Relaxed point defects in GeSi2 (Cmcm)

Each is one defect in a periodic cell, named by the atoms that it adds and removes. Nearby atoms may have rearranged, and its site needn't be the most stable one. Unless it was free, the lattice is the bulk crystal's, which may come from another functional.

One Ge vacancy (Ge23Si48, charge -2), loosely relaxed in r2SCAN:
71
Lattice="11.6455 0 0 0 0 12.8389 5.8227 -10.0825 6.4194" pbc="T T T"
Ge 5.809 -1.161 2.84
Si 9.652 -1.079 2.784
Si 1.959 -1.048 2.786
Si 9.669 -5.613 3.644
Si 13.647 -5.63 3.643
Si 3.822 -2.257 3.631
Si 7.802 -2.262 3.628
Ge 11.642 -2.187 3.575
Ge 5.848 -5.573 3.684
Si 7.506 -8.752 6.023
Si 13.702 -5.651 6.02
Si 9.693 -5.596 6.023
Si 3.875 -2.344 6.01
Si 7.814 -2.268 6.005
Ge 11.666 -2.206 6.044
Si 15.708 -8.971 6.059
Ge 11.632 -8.89 6.064
Ge 6.004 -5.983 6.173
Si 13.726 -7.858 6.827
Si 9.557 -7.801 6.828
Si 3.989 -4.588 6.833
Si 7.792 -4.464 6.834
Ge 11.703 -4.546 6.795
Ge 5.823 -1.173 6.787
Si 2.003 -1.113 6.845
Si 9.677 -1.103 6.833
Ge 5.787 -7.87 8.83
Si 9.625 -7.817 9.204
Si 13.657 -7.832 9.203
Si 3.879 -4.472 9.204
Si 7.786 -4.449 9.206
Si 1.965 -1.076 9.221
Si 9.664 -1.095 9.207
Ge 11.657 -4.536 9.26
Ge 5.813 -1.163 9.253
Si 15.568 -8.954 10.019
Si 7.715 -8.922 10.016
Ge 11.641 -8.895 9.985
Ge 5.844 -5.636 9.992
Si 9.655 -5.617 10.041
Si 13.654 -5.63 10.043
Si 3.829 -2.264 10.048
Si 7.802 -2.26 10.048
Ge 11.642 -2.201 10.017
Si 7.81 -8.988 12.383
Si 15.492 -8.995 12.383
Si 9.659 -5.621 12.415
Si 13.636 -5.627 12.421
Ge 5.818 -5.541 12.445
Si 7.775 -2.269 12.42
Si 3.779 -2.195 12.424
Ge 11.647 -8.913 12.458
Ge 11.62 -2.186 12.485
Ge 5.808 -7.889 13.2
Ge 11.648 -4.529 13.213
Ge 5.791 -1.148 13.212
Si 9.62 -1.081 13.244
Si 1.889 -0.944 13.248
Si 9.654 -7.818 13.262
Si 13.642 -7.826 13.268
Si 7.792 -4.462 13.265
Si 3.827 -4.426 13.27
Ge 5.784 -7.874 15.637
Si 9.646 -7.813 15.643
Si 13.643 -7.832 15.649
Si 3.868 -4.47 15.649
Si 7.788 -4.465 15.637
Ge 11.658 -4.533 15.679
Ge 11.643 -8.914 16.438
Si 7.77 -8.954 16.504
Si 15.497 -9.01 16.527

One Ge vacancy (Ge23Si48, charge -4), loosely relaxed in r2SCAN:
71
Lattice="11.6455 0 0 0 0 12.8389 5.8227 -10.0825 6.4194" pbc="T T T"
Ge 5.826 -1.162 2.837
Si 1.984 -1.067 2.771
Si 9.657 -1.064 2.772
Si 9.655 -5.622 3.639
Si 13.639 -5.629 3.641
Si 3.832 -2.259 3.628
Si 7.816 -2.266 3.626
Ge 11.644 -2.178 3.565
Ge 5.823 -5.584 3.702
Si 9.64 -5.636 6.025
Si 13.663 -5.643 6.029
Si 3.848 -2.303 6.01
Si 7.805 -2.311 6.012
Ge 11.646 -2.201 6.042
Ge 11.649 -8.867 6.074
Si 7.459 -8.791 6.1
Si 15.844 -8.799 6.114
Ge 5.832 -6.097 6.223
Si 9.56 -7.871 6.791
Si 13.741 -7.878 6.8
Ge 11.653 -4.553 6.78
Si 3.946 -4.53 6.813
Si 7.705 -4.535 6.809
Ge 5.828 -1.17 6.783
Si 1.994 -1.101 6.837
Si 9.654 -1.101 6.842
Ge 5.818 -7.884 8.831
Si 9.633 -7.829 9.182
Si 13.659 -7.833 9.187
Si 3.861 -4.453 9.197
Si 7.778 -4.463 9.192
Si 1.98 -1.068 9.219
Si 9.665 -1.067 9.223
Ge 11.648 -4.53 9.253
Ge 5.827 -1.16 9.259
Si 7.727 -8.94 10.012
Ge 11.644 -8.891 9.984
Si 15.568 -8.937 10.017
Ge 5.816 -5.628 9.976
Si 9.651 -5.628 10.033
Si 13.643 -5.63 10.036
Si 7.816 -2.269 10.048
Ge 11.644 -2.189 10.011
Si 3.836 -2.26 10.053
Si 7.796 -8.99 12.384
Si 15.494 -8.987 12.385
Ge 5.819 -5.551 12.437
Si 9.657 -5.62 12.416
Si 13.641 -5.625 12.418
Si 3.811 -2.233 12.432
Si 7.831 -2.234 12.43
Ge 11.639 -8.908 12.46
Ge 11.642 -2.165 12.489
Ge 5.824 -7.892 13.211
Ge 11.651 -4.52 13.206
Ge 5.82 -1.146 13.199
Si 1.966 -0.981 13.222
Si 9.671 -0.98 13.221
Si 9.643 -7.82 13.264
Si 13.64 -7.827 13.264
Si 3.851 -4.446 13.263
Si 7.796 -4.445 13.259
Si 9.637 -7.83 15.646
Si 13.656 -7.834 15.647
Si 3.868 -4.473 15.642
Si 7.774 -4.474 15.638
Ge 5.826 -7.888 15.652
Ge 11.649 -4.533 15.678
Ge 11.647 -8.903 16.438
Si 7.781 -8.975 16.553
Si 15.517 -8.972 16.563

One Ge vacancy (Ge23Si48, charge -1, atomic moments summing to 0.4 μB), loosely relaxed in r2SCAN:
71
Lattice="11.6455 0 0 0 0 12.8389 5.8227 -10.0825 6.4194" pbc="T T T"
Ge 5.811 -1.163 2.843
Si 1.973 -1.056 2.792
Si 9.649 -1.092 2.808
Ge 5.853 -5.562 3.634
Si 9.678 -5.614 3.638
Si 13.635 -5.623 3.638
Si 3.832 -2.267 3.629
Si 7.796 -2.271 3.63
Ge 11.65 -2.178 3.586
Si 7.614 -8.722 6.031
Si 9.712 -5.59 6.014
Si 13.669 -5.628 6.011
Si 3.882 -2.359 6.006
Si 7.801 -2.293 6.006
Si 15.554 -8.954 6.06
Ge 11.63 -8.913 6.051
Ge 5.981 -5.98 6.087
Ge 11.667 -2.182 6.052
Si 9.624 -7.782 6.848
Si 3.964 -4.607 6.833
Si 7.794 -4.504 6.831
Ge 11.692 -4.509 6.804
Ge 5.82 -1.182 6.79
Si 9.663 -1.11 6.846
Si 13.641 -7.816 6.858
Si 2.011 -1.11 6.852
Ge 5.761 -7.953 8.843
Si 9.634 -7.82 9.218
Si 13.639 -7.83 9.227
Si 3.869 -4.489 9.2
Si 7.791 -4.469 9.2
Si 1.979 -1.074 9.23
Si 9.668 -1.096 9.225
Ge 11.653 -4.528 9.264
Ge 5.818 -1.169 9.253
Si 15.538 -8.971 10.04
Si 7.722 -8.93 10.019
Ge 11.637 -8.904 10
Ge 5.84 -5.66 9.952
Si 9.662 -5.62 10.046
Si 3.84 -2.271 10.048
Si 7.802 -2.268 10.047
Ge 11.652 -2.193 10.017
Si 13.64 -5.627 10.051
Si 7.814 -8.987 12.388
Si 15.478 -9.002 12.397
Si 9.67 -5.615 12.416
Si 13.628 -5.616 12.426
Ge 5.824 -5.549 12.418
Si 7.787 -2.254 12.418
Si 3.784 -2.191 12.42
Ge 11.65 -8.922 12.464
Ge 11.639 -2.169 12.48
Ge 5.805 -7.894 13.193
Ge 11.648 -4.509 13.22
Ge 5.796 -1.157 13.217
Si 9.661 -7.816 13.258
Si 13.636 -7.818 13.269
Si 7.801 -4.458 13.253
Si 3.825 -4.423 13.261
Si 9.648 -1.082 13.274
Si 1.899 -0.929 13.259
Ge 5.807 -7.873 15.629
Si 9.662 -7.809 15.635
Si 13.639 -7.822 15.648
Si 3.857 -4.475 15.637
Si 7.804 -4.465 15.624
Ge 11.654 -4.518 15.681
Ge 11.648 -8.917 16.432
Si 15.51 -8.983 16.511
Si 7.79 -8.939 16.505

One Ge vacancy (Ge23Si48, charge -3, atomic moments summing to 0.5 μB), loosely relaxed in r2SCAN:
71
Lattice="11.6455 0 0 0 0 12.8389 5.8227 -10.0825 6.4194" pbc="T T T"
Ge 5.812 -1.16 2.837
Si 1.975 -1.055 2.785
Si 9.657 -1.073 2.779
Si 9.657 -5.62 3.643
Si 13.641 -5.625 3.642
Si 3.824 -2.263 3.629
Si 7.807 -2.259 3.626
Ge 11.646 -2.183 3.573
Ge 5.836 -5.57 3.691
Si 9.657 -5.611 6.026
Si 13.685 -5.639 6.025
Si 3.855 -2.321 6.009
Si 7.811 -2.28 6.008
Ge 11.659 -2.204 6.046
Ge 11.645 -8.879 6.073
Si 15.75 -8.905 6.071
Si 7.533 -8.81 6.053
Ge 5.917 -6.022 6.195
Si 13.731 -7.861 6.814
Si 9.573 -7.829 6.82
Ge 11.675 -4.551 6.784
Si 3.97 -4.55 6.821
Si 7.744 -4.486 6.82
Ge 5.822 -1.174 6.784
Si 1.998 -1.1 6.841
Si 9.669 -1.1 6.837
Ge 5.807 -7.875 8.847
Si 9.632 -7.826 9.201
Si 13.665 -7.827 9.195
Si 3.875 -4.464 9.199
Si 7.782 -4.451 9.197
Si 1.974 -1.071 9.218
Si 9.665 -1.086 9.213
Ge 11.649 -4.532 9.253
Ge 5.816 -1.161 9.255
Si 7.721 -8.929 10.021
Ge 11.65 -8.891 9.982
Si 15.569 -8.947 10.02
Ge 5.833 -5.63 9.987
Si 9.649 -5.622 10.037
Si 13.647 -5.623 10.037
Si 3.83 -2.264 10.05
Si 7.806 -2.261 10.049
Ge 11.646 -2.194 10.014
Si 7.8 -8.983 12.39
Si 15.492 -8.991 12.386
Si 9.657 -5.625 12.415
Si 13.632 -5.622 12.417
Ge 5.822 -5.548 12.443
Si 7.796 -2.256 12.425
Si 3.798 -2.226 12.426
Ge 11.649 -8.913 12.456
Ge 11.628 -2.178 12.486
Ge 5.811 -7.889 13.209
Ge 11.644 -4.525 13.211
Ge 5.802 -1.147 13.204
Si 1.935 -0.987 13.242
Si 9.638 -1.042 13.232
Si 9.654 -7.824 13.262
Si 13.642 -7.822 13.264
Si 7.796 -4.456 13.262
Si 3.84 -4.445 13.265
Si 9.646 -7.824 15.644
Si 13.646 -7.828 15.645
Si 3.87 -4.474 15.642
Si 7.781 -4.465 15.636
Ge 5.797 -7.875 15.65
Ge 11.648 -4.534 15.68
Ge 11.647 -8.909 16.442
Si 7.771 -8.962 16.517
Si 15.497 -8.996 16.535

One Si vacancy (Ge24Si47, charge +2), loosely relaxed in r2SCAN:
71
Lattice="11.6455 0 0 0 0 12.8389 5.8227 -10.0825 6.4194" pbc="T T T"
Ge 5.833 -1.211 2.831
Si 1.988 -1.086 2.767
Si 9.673 -1.105 2.793
Si 13.626 -5.623 3.619
Ge 5.806 -5.542 3.587
Si 3.836 -2.253 3.632
Si 7.827 -2.29 3.629
Ge 11.657 -2.201 3.576
Si 9.656 -5.674 3.662
Si 15.503 -9.001 5.974
Ge 11.663 -8.936 6.04
Si 7.955 -8.698 5.983
Si 9.488 -5.963 6.024
Si 13.579 -5.637 5.986
Ge 5.739 -5.518 6.043
Si 3.814 -2.251 5.999
Si 7.821 -2.322 5.993
Ge 11.605 -2.292 6.036
Ge 5.837 -7.836 6.787
Si 13.631 -7.81 6.846
Ge 11.515 -4.687 6.779
Si 7.764 -4.532 6.841
Si 3.762 -4.433 6.845
Ge 5.815 -1.201 6.789
Si 1.938 -1.115 6.845
Si 9.656 -1.123 6.827
Ge 5.818 -7.865 9.242
Si 13.671 -7.801 9.205
Si 7.771 -4.454 9.2
Ge 11.655 -4.521 9.231
Si 3.828 -4.449 9.21
Ge 5.817 -1.173 9.249
Si 1.982 -1.074 9.222
Si 9.672 -1.102 9.195
Si 9.705 -7.822 9.438
Si 7.783 -8.987 10.041
Ge 11.728 -8.955 9.958
Si 9.676 -5.57 10.032
Ge 5.812 -5.549 10.011
Si 3.842 -2.257 10.046
Si 7.816 -2.254 10.042
Ge 11.655 -2.186 9.999
Si 15.513 -8.993 10.053
Si 13.625 -5.614 10.055
Si 7.78 -8.986 12.436
Si 15.493 -9 12.42
Ge 11.661 -8.941 12.445
Si 9.665 -5.609 12.416
Si 13.616 -5.609 12.42
Si 3.835 -2.223 12.411
Si 7.834 -2.25 12.407
Ge 5.796 -5.531 12.467
Ge 11.701 -2.115 12.454
Ge 5.807 -7.863 13.22
Si 9.669 -7.828 13.218
Si 13.632 -7.81 13.246
Ge 11.65 -4.477 13.212
Ge 5.818 -1.167 13.222
Si 2.057 -0.907 13.238
Si 3.813 -4.423 13.26
Si 7.782 -4.448 13.263
Si 9.683 -1.088 13.266
Si 9.687 -7.828 15.575
Si 13.635 -7.811 15.621
Si 7.802 -4.489 15.641
Si 3.828 -4.444 15.625
Ge 5.824 -7.867 15.681
Ge 11.624 -4.541 15.691
Ge 11.669 -8.925 16.44
Si 15.501 -8.994 16.454
Si 7.836 -8.944 16.466

One Si vacancy (Ge24Si47, charge -2), relaxed in r2SCAN:
71
Lattice="11.6455 0 0 0 0 12.8389 5.8227 -10.0825 6.4194" pbc="T T T"
Ge 5.834 -1.18 2.81
Si 1.994 -1.089 2.799
Si 9.68 -1.086 2.793
Si 9.653 -5.633 3.616
Si 13.612 -5.637 3.623
Ge 5.812 -5.543 3.606
Si 3.846 -2.259 3.643
Si 7.818 -2.264 3.615
Ge 11.661 -2.195 3.585
Ge 11.38 -8.907 6.049
Si 15.558 -8.938 6.029
Si 9.469 -5.923 5.975
Si 13.565 -5.659 6.003
Si 3.821 -2.262 6.019
Si 7.815 -2.277 5.988
Ge 5.762 -5.555 6.076
Ge 11.622 -2.266 6.064
Si 8.752 -8.405 6.417
Ge 6.09 -7.902 6.784
Si 13.551 -7.866 6.809
Ge 11.505 -4.683 6.77
Si 3.774 -4.461 6.848
Si 7.778 -4.482 6.806
Ge 5.825 -1.183 6.775
Si 9.666 -1.095 6.834
Si 1.963 -1.102 6.898
Si 9.487 -7.91 8.963
Ge 5.794 -7.88 9.246
Si 13.568 -7.837 9.186
Si 3.815 -4.457 9.223
Si 7.79 -4.46 9.185
Ge 11.615 -4.545 9.241
Ge 5.84 -1.168 9.244
Si 9.69 -1.08 9.214
Si 2.026 -1.015 9.297
Ge 11.533 -8.909 9.901
Si 15.457 -8.968 10.05
Si 9.621 -5.705 9.958
Ge 5.807 -5.556 10.011
Si 13.601 -5.642 10.04
Si 7.832 -2.266 10.034
Ge 11.676 -2.175 10.013
Si 7.751 -8.991 10.102
Si 3.856 -2.262 10.071
Si 7.789 -8.989 12.448
Si 15.502 -8.969 12.432
Ge 11.627 -8.934 12.394
Si 9.683 -5.619 12.357
Si 13.624 -5.627 12.42
Si 7.871 -2.262 12.408
Si 3.866 -2.243 12.45
Ge 5.821 -5.544 12.48
Ge 11.787 -2.036 12.484
Si 9.681 -7.816 13.224
Si 13.609 -7.835 13.242
Si 7.824 -4.462 13.236
Ge 11.67 -4.454 13.192
Ge 5.881 -1.17 13.179
Ge 5.843 -7.875 13.282
Si 3.831 -4.449 13.267
Si 9.724 -1.063 13.252
Si 2.178 -0.798 13.279
Si 9.718 -7.814 15.57
Si 13.656 -7.837 15.625
Si 3.828 -4.459 15.639
Si 7.8 -4.464 15.613
Ge 11.631 -4.526 15.671
Ge 5.934 -7.898 15.776
Ge 11.673 -8.925 16.427
Si 15.542 -8.969 16.491
Si 7.984 -8.893 16.713

One Si vacancy (Ge24Si47, charge -4), loosely relaxed in r2SCAN:
71
Lattice="11.6455 0 0 0 0 12.8389 5.8227 -10.0825 6.4194" pbc="T T T"
Si 1.991 -1.065 2.763
Ge 5.83 -1.141 2.807
Si 9.663 -1.097 2.785
Ge 5.821 -5.561 3.596
Si 13.623 -5.632 3.64
Si 7.797 -2.266 3.629
Si 3.85 -2.247 3.618
Ge 11.661 -2.185 3.576
Si 9.657 -5.655 3.705
Si 15.446 -8.942 6.027
Si 13.604 -5.643 6.025
Si 3.854 -2.267 6.001
Si 7.825 -2.325 6.01
Si 8.212 -8.747 6.119
Si 9.66 -6.066 6.097
Ge 5.84 -5.587 6.075
Ge 11.65 -2.227 6.054
Ge 11.068 -8.591 6.231
Ge 5.932 -7.965 6.745
Ge 11.537 -4.608 6.737
Si 13.474 -7.872 6.796
Si 7.904 -4.564 6.803
Si 3.839 -4.473 6.829
Ge 5.852 -1.186 6.804
Si 1.987 -1.098 6.845
Si 9.667 -1.103 6.831
Si 9.656 -7.812 8.891
Ge 5.846 -7.907 9.226
Si 13.6 -7.835 9.18
Si 3.837 -4.455 9.21
Si 7.825 -4.476 9.189
Ge 11.624 -4.544 9.224
Si 1.991 -1.076 9.224
Si 9.664 -1.096 9.213
Ge 5.826 -1.128 9.274
Si 15.484 -8.974 10.035
Si 7.88 -8.938 10.014
Ge 11.57 -8.872 9.975
Si 9.661 -5.703 10.017
Ge 5.828 -5.565 9.988
Si 13.617 -5.637 10.033
Si 7.802 -2.277 10.047
Ge 11.654 -2.204 10.002
Si 3.85 -2.259 10.062
Si 7.816 -8.987 12.387
Si 15.483 -8.98 12.417
Ge 11.647 -8.93 12.44
Si 9.665 -5.624 12.389
Si 13.62 -5.626 12.416
Si 3.854 -2.232 12.446
Si 7.776 -2.248 12.431
Ge 5.82 -5.554 12.461
Ge 11.684 -2.144 12.478
Ge 5.836 -7.896 13.22
Si 9.669 -7.823 13.245
Ge 11.641 -4.507 13.216
Si 9.657 -1.082 13.237
Si 2.017 -0.956 13.213
Ge 5.814 -1.011 13.162
Si 13.616 -7.824 13.268
Si 7.811 -4.459 13.257
Si 3.832 -4.445 13.253
Si 9.667 -7.82 15.595
Si 13.597 -7.837 15.644
Si 3.835 -4.457 15.634
Si 7.819 -4.476 15.637
Ge 5.853 -7.912 15.699
Ge 11.622 -4.543 15.692
Si 15.482 -8.979 16.484
Si 7.847 -8.977 16.558
Ge 11.612 -8.883 16.55

One Si vacancy (Ge24Si47, charge +1, atomic moments summing to 0.4 μB), loosely relaxed in r2SCAN:
71
Lattice="11.6455 0 0 0 0 12.8389 5.8227 -10.0825 6.4194" pbc="T T T"
Ge 5.831 -1.181 2.83
Si 1.983 -1.071 2.769
Si 9.67 -1.101 2.796
Si 9.654 -5.678 3.649
Si 13.625 -5.629 3.635
Ge 5.801 -5.538 3.594
Si 7.82 -2.283 3.633
Si 3.837 -2.242 3.627
Ge 11.657 -2.199 3.581
Si 15.508 -8.997 5.985
Ge 11.567 -8.867 6.046
Si 8.032 -8.632 5.977
Si 9.483 -6.083 6.002
Si 13.591 -5.643 6.001
Si 7.831 -2.336 5.999
Ge 11.601 -2.303 6.044
Si 3.824 -2.246 5.997
Ge 5.747 -5.518 6.05
Ge 5.853 -7.836 6.789
Si 13.613 -7.82 6.844
Ge 11.51 -4.715 6.787
Si 7.79 -4.56 6.837
Ge 5.825 -1.201 6.799
Si 9.656 -1.118 6.827
Si 3.768 -4.426 6.856
Si 1.939 -1.123 6.851
Ge 5.828 -7.876 9.244
Si 9.668 -7.819 9.243
Si 13.634 -7.819 9.205
Si 7.788 -4.475 9.198
Ge 11.636 -4.539 9.242
Si 3.819 -4.449 9.221
Si 1.983 -1.079 9.227
Si 9.671 -1.101 9.196
Ge 5.827 -1.177 9.255
Si 15.503 -8.983 10.045
Ge 11.663 -8.926 9.979
Ge 5.809 -5.552 10.009
Si 7.821 -2.27 10.043
Ge 11.655 -2.194 9.997
Si 7.806 -8.976 10.052
Si 9.667 -5.617 10.055
Si 13.618 -5.63 10.057
Si 3.847 -2.254 10.059
Si 7.784 -8.997 12.422
Si 15.496 -8.991 12.418
Ge 11.665 -8.942 12.438
Si 9.677 -5.587 12.417
Si 13.622 -5.613 12.426
Si 3.847 -2.215 12.424
Si 7.83 -2.243 12.408
Ge 5.803 -5.535 12.466
Ge 11.714 -2.102 12.457
Ge 5.818 -7.87 13.228
Si 9.666 -7.82 13.201
Ge 11.66 -4.47 13.227
Ge 5.821 -1.13 13.218
Si 2.074 -0.879 13.239
Si 13.624 -7.816 13.258
Si 3.816 -4.423 13.263
Si 7.781 -4.444 13.271
Si 9.684 -1.088 13.266
Si 9.689 -7.826 15.547
Si 13.635 -7.817 15.628
Si 7.798 -4.483 15.64
Si 3.82 -4.44 15.631
Ge 5.83 -7.869 15.689
Ge 11.629 -4.54 15.698
Ge 11.66 -8.923 16.437
Si 15.503 -8.993 16.465
Si 7.85 -8.943 16.464

One Si vacancy (Ge24Si47, charge -1, atomic moments summing to 0.5 μB), relaxed in r2SCAN:
71
Lattice="11.6455 0 0 0 0 12.8389 5.8227 -10.0825 6.4194" pbc="T T T"
Ge 5.83 -1.182 2.819
Si 1.984 -1.089 2.802
Si 9.675 -1.088 2.794
Si 9.662 -5.634 3.613
Si 13.616 -5.634 3.623
Ge 5.816 -5.542 3.597
Si 3.845 -2.257 3.643
Si 7.821 -2.267 3.619
Ge 11.657 -2.197 3.588
Si 15.554 -8.954 6.019
Ge 11.411 -8.903 6.035
Si 9.499 -5.922 5.967
Si 13.575 -5.654 5.998
Si 3.832 -2.271 6.018
Si 7.82 -2.287 5.988
Ge 5.784 -5.559 6.06
Ge 11.625 -2.264 6.062
Si 8.749 -8.401 6.419
Ge 6.059 -7.907 6.799
Si 13.557 -7.851 6.818
Ge 11.517 -4.673 6.777
Si 7.787 -4.494 6.813
Ge 5.824 -1.181 6.778
Si 9.665 -1.099 6.833
Si 3.783 -4.473 6.851
Si 1.965 -1.11 6.903
Si 9.489 -7.914 8.955
Si 13.571 -7.831 9.19
Si 3.811 -4.459 9.221
Si 7.788 -4.462 9.186
Ge 11.616 -4.544 9.243
Ge 5.838 -1.172 9.244
Si 9.689 -1.084 9.209
Ge 5.796 -7.882 9.254
Si 2.019 -1.013 9.3
Ge 11.541 -8.907 9.903
Si 9.627 -5.708 9.956
Ge 5.809 -5.552 10.011
Si 13.602 -5.639 10.045
Si 7.835 -2.264 10.034
Ge 11.676 -2.177 10.012
Si 7.763 -8.99 10.108
Si 15.459 -8.973 10.051
Si 3.858 -2.261 10.069
Si 15.503 -8.973 12.431
Ge 11.629 -8.93 12.392
Si 9.682 -5.611 12.352
Si 13.626 -5.623 12.421
Si 7.862 -2.251 12.404
Si 3.857 -2.229 12.441
Si 7.795 -8.995 12.451
Ge 5.82 -5.545 12.476
Ge 11.775 -2.047 12.479
Si 9.675 -7.81 13.222
Si 13.608 -7.831 13.243
Si 7.812 -4.454 13.237
Ge 11.667 -4.457 13.194
Ge 5.861 -1.167 13.195
Ge 5.839 -7.877 13.284
Si 3.825 -4.436 13.267
Si 9.715 -1.069 13.257
Si 2.147 -0.797 13.288
Si 9.707 -7.815 15.565
Si 13.655 -7.832 15.624
Si 3.826 -4.457 15.636
Si 7.801 -4.466 15.611
Ge 11.634 -4.525 15.668
Ge 5.927 -7.9 15.773
Ge 11.672 -8.924 16.42
Si 15.541 -8.975 16.486
Si 7.983 -8.889 16.722

One Si vacancy (Ge24Si47, charge -3, atomic moments summing to 0.5 μB), relaxed in r2SCAN:
71
Lattice="11.6455 0 0 0 0 12.8389 5.8227 -10.0825 6.4194" pbc="T T T"
Ge 5.833 -1.168 2.81
Si 1.994 -1.079 2.775
Si 9.677 -1.088 2.788
Ge 5.812 -5.556 3.604
Si 9.653 -5.644 3.639
Si 13.614 -5.635 3.629
Si 3.844 -2.253 3.633
Si 7.815 -2.264 3.619
Ge 11.666 -2.191 3.579
Si 15.555 -8.929 6.036
Si 9.517 -5.931 6.009
Si 13.575 -5.657 6.012
Si 3.83 -2.263 6.012
Si 7.819 -2.282 5.996
Ge 11.367 -8.859 6.072
Ge 5.781 -5.579 6.079
Ge 11.636 -2.255 6.058
Si 8.745 -8.399 6.422
Ge 6.106 -7.949 6.759
Si 13.557 -7.875 6.801
Ge 11.512 -4.659 6.762
Si 3.792 -4.467 6.84
Si 7.8 -4.495 6.804
Ge 5.831 -1.179 6.782
Si 9.673 -1.096 6.835
Si 1.971 -1.103 6.887
Si 9.524 -7.88 8.959
Ge 5.81 -7.89 9.231
Si 13.578 -7.837 9.18
Si 3.819 -4.454 9.218
Si 7.799 -4.464 9.187
Ge 11.617 -4.542 9.239
Si 9.687 -1.081 9.217
Ge 5.835 -1.164 9.251
Si 2.014 -1.02 9.275
Ge 11.54 -8.894 9.92
Si 15.466 -8.968 10.044
Si 9.632 -5.702 9.98
Ge 5.811 -5.559 10.003
Si 13.604 -5.642 10.038
Si 7.827 -2.268 10.038
Ge 11.674 -2.18 10.017
Si 7.779 -8.981 10.088
Si 3.847 -2.258 10.069
Si 7.795 -8.989 12.438
Si 15.499 -8.972 12.425
Ge 11.629 -8.927 12.406
Si 9.675 -5.62 12.368
Si 13.618 -5.627 12.42
Si 7.854 -2.257 12.416
Ge 5.815 -5.546 12.472
Si 3.845 -2.229 12.452
Ge 11.779 -2.062 12.494
Si 9.674 -7.816 13.236
Si 13.614 -7.833 13.249
Si 7.815 -4.461 13.243
Ge 11.655 -4.467 13.198
Ge 5.864 -1.144 13.174
Si 9.716 -1.064 13.244
Si 2.128 -0.789 13.245
Ge 5.838 -7.88 13.268
Si 3.827 -4.442 13.259
Si 9.689 -7.825 15.586
Si 13.649 -7.837 15.63
Si 3.83 -4.459 15.636
Si 7.801 -4.47 15.622
Ge 11.626 -4.531 15.676
Ge 5.929 -7.913 15.754
Ge 11.659 -8.916 16.441
Si 15.535 -8.968 16.495
Si 7.944 -8.925 16.719

One interstitial Ge atom (Ge25Si48, charge -2), loosely relaxed in r2SCAN:
73
Lattice="11.6455 0 0 0 0 12.8389 5.8227 -10.0825 6.4194" pbc="T T T"
Si 9.65 -1.079 2.734
Si 1.957 -1.082 2.759
Ge 5.798 -1.146 2.82
Ge 5.824 -5.529 3.544
Si 9.636 -5.625 3.623
Si 13.628 -5.621 3.621
Si 3.815 -2.249 3.611
Si 7.792 -2.22 3.604
Ge 11.624 -2.181 3.552
Si 15.42 -9.059 5.953
Si 7.892 -8.997 5.954
Si 9.624 -5.623 5.978
Si 13.635 -5.631 5.989
Ge 5.831 -5.391 5.973
Si 3.829 -2.25 5.985
Si 7.823 -2.152 5.963
Ge 11.65 -2.178 6.02
Ge 11.71 -8.937 6.068
Ge 11.629 -4.527 6.744
Si 9.734 -7.834 6.795
Si 13.677 -7.812 6.841
Si 3.821 -4.435 6.822
Si 7.83 -4.315 6.772
Si 1.983 -1.092 6.847
Ge 5.813 -1.143 6.779
Si 9.686 -1.086 6.841
Ge 7.089 -6.991 7.228
Ge 5.71 -9.245 7.311
Si 7.781 -4.442 9.144
Si 9.605 -7.808 9.164
Si 13.617 -7.816 9.213
Ge 11.616 -4.515 9.216
Si 3.809 -4.445 9.186
Ge 5.815 -1.16 9.238
Si 1.969 -1.075 9.216
Si 9.657 -1.112 9.204
Ge 5.78 -7.911 9.381
Ge 11.603 -8.883 9.976
Si 9.628 -5.613 10.006
Si 13.594 -5.61 10.03
Ge 5.797 -5.525 9.983
Si 3.83 -2.261 10.025
Si 7.789 -2.278 10.029
Ge 11.64 -2.198 9.993
Si 7.794 -9.002 10.09
Si 15.403 -9.031 10.111
Si 7.809 -8.994 12.443
Si 15.437 -8.99 12.446
Ge 11.633 -8.898 12.449
Si 9.63 -5.638 12.387
Si 13.605 -5.618 12.408
Si 3.834 -2.299 12.39
Si 7.736 -2.35 12.389
Ge 5.8 -5.581 12.462
Ge 11.612 -2.222 12.454
Ge 5.798 -7.906 13.193
Ge 11.614 -4.554 13.198
Si 3.832 -4.475 13.243
Si 7.775 -4.497 13.246
Ge 5.807 -1.192 13.193
Si 9.562 -1.173 13.2
Si 1.977 -1.121 13.233
Si 9.659 -7.815 13.269
Si 13.605 -7.795 13.273
Si 9.663 -7.808 15.645
Si 13.609 -7.801 15.626
Si 3.829 -4.447 15.609
Si 7.805 -4.429 15.611
Ge 5.787 -7.871 15.662
Ge 11.628 -4.534 15.67
Si 15.461 -8.991 16.443
Si 7.773 -8.946 16.447
Ge 11.647 -8.917 16.435
